Relaxed structures: MgAg2SiTe4

Films of MgAg2SiTe4 with (100) faces were cut to different thicknesses. Each has the bulk's composition, and bare surfaces. Indices refer to the conventional cell of the ordered crystal (I-42m). The in-plane lattice was held at the bulk's, and all atoms relaxed.

The (100) surface of MgAg2SiTe4 (I-42m), 6.3 Å film, relaxed in HSE06 (VASP):
16
Lattice="12.7108 0 0 0 6.2807 0 0 0 19.0258" pbc="T T F"
Te 11.162 1.905 6.618
Te 1.549 4.375 6.618
Mg 0 0 7.782
Si 0 3.14 8.148
Ag 10.001 0.348 8.66
Ag 2.709 5.932 8.66
Te 7.565 1.467 9.181
Te 5.145 4.813 9.181
Te 1.21 1.673 9.845
Te 11.501 4.607 9.845
Ag 3.646 2.792 10.366
Ag 9.065 3.489 10.366
Si 6.355 0 10.877
Mg 6.355 3.14 11.244
Te 4.806 1.235 12.408
Te 7.905 5.045 12.408

The (100) surface of MgAg2SiTe4 (I-42m), 6.3 Å film, relaxed in PBEsol (VASP):
16
Lattice="12.3479 0 0 0 6.2804 0 0 0 19.0258" pbc="T T F"
Te 10.765 1.928 6.618
Te 1.583 4.353 6.618
Mg 0 0 7.718
Si 0 3.14 8.152
Ag 9.763 0.358 8.681
Ag 2.585 5.922 8.681
Te 7.37 1.482 9.156
Te 4.977 4.798 9.156
Te 1.197 1.658 9.87
Te 11.151 4.623 9.87
Ag 3.589 2.782 10.345
Ag 8.759 3.498 10.345
Si 6.174 0 10.874
Mg 6.174 3.14 11.308
Te 4.591 1.212 12.408
Te 7.757 5.068 12.408

The (100) surface of MgAg2SiTe4 (I-42m), 6.3 Å film, relaxed in r2SCAN (VASP):
16
Lattice="12.6394 0 0 0 6.29 0 0 0 19.0258" pbc="T T F"
Te 11.082 1.904 6.629
Te 1.558 4.386 6.629
Mg 0 0 7.808
Si 0 3.145 8.16
Ag 9.976 0.34 8.689
Ag 2.663 5.95 8.689
Te 7.54 1.462 9.146
Te 5.099 4.828 9.146
Te 1.221 1.683 9.88
Te 11.419 4.607 9.88
Ag 3.656 2.805 10.337
Ag 8.983 3.485 10.337
Si 6.32 0 10.865
Mg 6.32 3.145 11.218
Te 4.762 1.241 12.397
Te 7.877 5.049 12.397

The (100) surface of MgAg2SiTe4 (I-42m), 9.4 Å film, relaxed in HSE06 (VASP):
24
Lattice="12.7108 0 0 0 6.2807 0 0 0 22.1659" pbc="T T F"
Te 10.994 2.214 6.248
Te 1.717 4.066 6.248
Ag 10.638 0.143 7.758
Si 0 3.14 7.76
Ag 2.072 6.137 7.758
Mg 6.355 3.14 9.063
Te 1.437 1.762 9.442
Te 11.273 4.519 9.442
Te 8.035 1.168 9.538
Te 4.676 5.112 9.538
Mg 0 0 11.083
Si 6.355 0 11.083
Ag 3.305 3.14 11.083
Ag 9.405 3.14 11.083
Te 4.676 1.168 12.628
Te 8.035 5.112 12.628
Te 11.273 1.762 12.724
Te 1.437 4.519 12.724
Mg 6.355 3.14 13.103
Ag 2.072 0.143 14.408
Si 0 3.14 14.405
Ag 10.638 6.137 14.408
Te 1.717 2.214 15.917
Te 10.994 4.066 15.917

The (100) surface of MgAg2SiTe4 (I-42m), 9.4 Å film, relaxed in PBEsol (VASP):
24
Lattice="12.3479 0 0 0 6.2804 0 0 0 22.1659" pbc="T T F"
Te 10.694 2.116 6.342
Te 1.654 4.165 6.342
Si 0 3.14 7.866
Ag 10.318 0.2 8.008
Ag 2.03 6.081 8.008
Mg 6.174 3.14 9.397
Te 7.903 1.121 9.466
Te 4.445 5.16 9.466
Te 1.497 1.822 9.552
Te 10.851 4.459 9.552
Mg 0 0 11.083
Si 6.174 0 11.083
Ag 3.526 3.14 11.083
Ag 8.822 3.14 11.083
Te 10.851 1.822 12.614
Te 1.497 4.459 12.614
Te 4.445 1.121 12.699
Te 7.903 5.16 12.699
Mg 6.174 3.14 12.769
Ag 2.03 0.2 14.157
Ag 10.318 6.081 14.157
Si 0 3.14 14.3
Te 1.654 2.116 15.824
Te 10.694 4.165 15.824

The (100) surface of MgAg2SiTe4 (I-42m), 9.4 Å film, relaxed in r2SCAN (VASP):
24
Lattice="12.6394 0 0 0 6.29 0 0 0 22.1659" pbc="T T F"
Te 10.947 2.17 6.258
Te 1.692 4.12 6.258
Si 0 3.145 7.775
Ag 10.575 0.19 7.877
Ag 2.065 6.1 7.877
Mg 6.32 3.145 9.141
Te 8.024 1.155 9.496
Te 1.464 1.786 9.482
Te 11.175 4.504 9.482
Te 4.616 5.135 9.496
Mg 0 0 11.083
Si 6.32 0 11.083
Ag 3.42 3.145 11.083
Ag 9.219 3.145 11.083
Te 4.616 1.155 12.67
Te 11.175 1.786 12.684
Te 1.464 4.504 12.684
Te 8.024 5.135 12.67
Mg 6.32 3.145 13.024
Ag 2.065 0.19 14.289
Ag 10.575 6.1 14.289
Si 0 3.145 14.39
Te 1.692 2.17 15.908
Te 10.947 4.12 15.908

The (100) surface of MgAg2SiTe4 (I-42m), 12.6 Å film, relaxed in HSE06 (VASP):
32
Lattice="12.7108 0 0 0 6.2807 0 0 0 25.3061" pbc="T T F"
Te 11.03 2.116 6.266
Te 1.681 4.164 6.266
Si 0 3.14 7.708
Ag 10.46 0.2 7.941
Ag 2.25 6.081 7.941
Te 7.882 1.185 9.413
Te 4.828 5.096 9.413
Te 1.411 1.796 9.462
Te 11.3 4.485 9.462
Mg 6.355 3.14 10.554
Ag 9.452 2.975 10.831
Ag 3.259 3.306 10.831
Mg 0 0 10.986
Si 6.355 0 11.024
Te 4.858 1.516 12.465
Te 7.853 4.765 12.465
Te 11.213 1.625 12.842
Te 1.498 4.656 12.842
Si 0 3.14 14.282
Mg 6.355 3.14 14.32
Ag 3.096 0.165 14.475
Ag 9.615 6.115 14.475
Mg 0 0 14.752
Te 7.766 1.344 15.844
Te 4.945 4.936 15.844
Te 1.527 1.955 15.893
Te 11.184 4.325 15.893
Ag 4.105 2.94 17.365
Ag 8.606 3.34 17.365
Si 6.355 0 17.598
Te 4.675 1.024 19.04
Te 8.036 5.257 19.04

The (100) surface of MgAg2SiTe4 (I-42m), 12.6 Å film, relaxed in PBEsol (VASP):
32
Lattice="12.3479 0 0 0 6.2804 0 0 0 25.3061" pbc="T T F"
Te 10.695 2.037 6.325
Te 1.653 4.243 6.325
Si 0 3.14 7.752
Ag 10.171 0.282 8.154
Ag 2.177 5.999 8.154
Te 7.718 1.177 9.396
Te 4.63 5.103 9.396
Te 1.426 1.828 9.511
Te 10.922 4.452 9.511
Mg 6.174 3.14 10.578
Ag 9.098 2.98 10.905
Ag 3.25 3.3 10.905
Mg 0 0 10.985
Si 6.174 0 11.032
Te 4.649 1.5 12.521
Te 7.699 4.78 12.521
Te 10.823 1.64 12.785
Te 1.525 4.641 12.785
Si 0 3.14 14.274
Mg 6.174 3.14 14.321
Ag 2.924 0.16 14.401
Ag 9.424 6.121 14.401
Mg 0 0 14.728
Te 7.6 1.312 15.795
Te 4.748 4.969 15.795
Te 1.544 1.963 15.91
Te 10.804 4.317 15.91
Ag 3.997 2.858 17.152
Ag 8.351 3.422 17.152
Si 6.174 0 17.554
Te 4.521 1.103 18.981
Te 7.827 5.177 18.981

The (100) surface of MgAg2SiTe4 (I-42m), 12.6 Å film, relaxed in r2SCAN (VASP):
32
Lattice="12.6394 0 0 0 6.29 0 0 0 25.3061" pbc="T T F"
Te 10.976 2.073 6.276
Te 1.664 4.217 6.276
Si 0 3.145 7.71
Ag 10.402 0.26 8.061
Ag 2.237 6.03 8.061
Te 7.855 1.19 9.384
Te 4.785 5.1 9.384
Te 1.419 1.807 9.49
Te 11.22 4.483 9.49
Mg 6.32 3.145 10.563
Ag 9.362 2.973 10.842
Ag 3.277 3.317 10.842
Mg 0 0 10.999
Si 6.32 0 11.008
Te 4.802 1.516 12.475
Te 7.837 4.774 12.475
Te 11.122 1.629 12.831
Te 1.517 4.661 12.831
Si 0 3.145 14.298
Mg 6.32 3.145 14.307
Ag 3.042 0.172 14.464
Ag 9.597 6.118 14.464
Mg 0 0 14.743
Te 7.739 1.338 15.816
Te 4.901 4.952 15.816
Te 1.535 1.955 15.922
Te 11.104 4.335 15.922
Ag 4.082 2.885 17.245
Ag 8.557 3.405 17.245
Si 6.32 0 17.596
Te 4.656 1.072 19.03
Te 7.984 5.218 19.03

The (100) surface of MgAg2SiTe4 (I-42m), 15.7 Å film, relaxed in HSE06 (VASP):
40
Lattice="12.7108 0 0 0 6.2807 0 0 0 28.4462" pbc="T T F"
Te 10.972 2.226 6.235
Te 1.738 4.054 6.235
Si 0 3.14 7.702
Ag 10.574 0.174 7.768
Ag 2.137 6.107 7.768
Te 7.916 1.183 9.449
Te 1.393 1.732 9.418
Te 11.318 4.548 9.418
Te 4.795 5.097 9.449
Mg 6.355 3.14 10.5
Ag 9.505 3.016 10.84
Ag 3.205 3.265 10.84
Si 6.355 0 11.025
Mg 0 0 11.077
Te 4.857 1.496 12.49
Te 7.854 4.785 12.49
Te 11.185 1.75 12.755
Te 1.526 4.531 12.755
Ag 3.043 0 14.223
Ag 9.668 0 14.223
Si 0 3.14 14.223
Mg 6.355 3.14 14.223
Te 1.526 1.75 15.692
Te 11.185 4.531 15.692
Te 7.854 1.496 15.956
Te 4.857 4.785 15.956
Mg 0 0 17.37
Si 6.355 0 17.421
Ag 3.205 3.016 17.606
Ag 9.505 3.265 17.606
Mg 6.355 3.14 17.946
Te 4.795 1.183 18.997
Te 11.318 1.732 19.028
Te 1.393 4.548 19.028
Te 7.916 5.097 18.997
Ag 2.137 0.174 20.678
Si 0 3.14 20.744
Ag 10.574 6.107 20.678
Te 1.738 2.226 22.211
Te 10.972 4.054 22.211

The (100) surface of MgAg2SiTe4 (I-42m), 15.7 Å film, relaxed in PBEsol (VASP):
40
Lattice="12.3479 0 0 0 6.2804 0 0 0 28.4462" pbc="T T F"
Te 10.623 2.173 6.328
Te 1.725 4.108 6.328
Si 0 3.14 7.788
Ag 10.248 0.279 8.033
Ag 2.1 6.001 8.033
Te 7.777 1.172 9.401
Te 4.571 5.109 9.401
Te 1.403 1.755 9.507
Te 10.945 4.526 9.507
Mg 6.174 3.14 10.48
Ag 9.108 3.04 10.904
Ag 3.24 3.24 10.904
Si 6.174 0 10.99
Mg 0 0 11.138
Te 4.669 1.47 12.524
Te 7.679 4.81 12.524
Te 10.796 1.761 12.744
Te 1.552 4.519 12.744
Ag 2.958 0 14.223
Ag 9.39 0 14.223
Si 0 3.14 14.223
Mg 6.174 3.14 14.223
Te 1.552 1.761 15.702
Te 10.796 4.519 15.702
Te 7.679 1.47 15.923
Te 4.669 4.81 15.923
Mg 0 0 17.308
Si 6.174 0 17.456
Ag 3.24 3.04 17.542
Ag 9.108 3.24 17.542
Mg 6.174 3.14 17.966
Te 10.945 1.755 18.939
Te 1.403 4.526 18.939
Te 4.571 1.172 19.045
Te 7.777 5.109 19.045
Ag 2.1 0.279 20.413
Ag 10.248 6.001 20.413
Si 0 3.14 20.659
Te 1.725 2.173 22.118
Te 10.623 4.108 22.118

The (100) surface of MgAg2SiTe4 (I-42m), 15.7 Å film, relaxed in r2SCAN (VASP):
40
Lattice="12.6394 0 0 0 6.29 0 0 0 28.4462" pbc="T T F"
Te 10.913 2.19 6.25
Te 1.726 4.1 6.25
Si 0 3.145 7.713
Ag 10.49 0.242 7.908
Ag 2.149 6.048 7.908
Te 7.898 1.186 9.405
Te 4.741 5.104 9.405
Te 1.402 1.743 9.456
Te 11.237 4.547 9.456
Mg 6.32 3.145 10.491
Ag 9.395 3.021 10.85
Ag 3.245 3.269 10.85
Si 6.32 0 10.988
Mg 0 0 11.103
Te 4.816 1.495 12.494
Te 7.824 4.795 12.494
Te 11.096 1.754 12.749
Te 1.544 4.536 12.749
Ag 3.034 0 14.223
Ag 9.606 0 14.223
Si 0 3.145 14.223
Mg 6.32 3.145 14.223
Te 1.544 1.754 15.697
Te 11.096 4.536 15.697
Te 7.824 1.495 15.952
Te 4.816 4.795 15.952
Mg 0 0 17.343
Si 6.32 0 17.458
Ag 3.245 3.021 17.596
Ag 9.395 3.269 17.596
Mg 6.32 3.145 17.955
Te 4.741 1.186 19.041
Te 11.237 1.743 18.991
Te 1.402 4.547 18.991
Te 7.898 5.104 19.041
Ag 2.149 0.242 20.538
Ag 10.49 6.048 20.538
Si 0 3.145 20.733
Te 1.726 2.19 22.196
Te 10.913 4.1 22.196
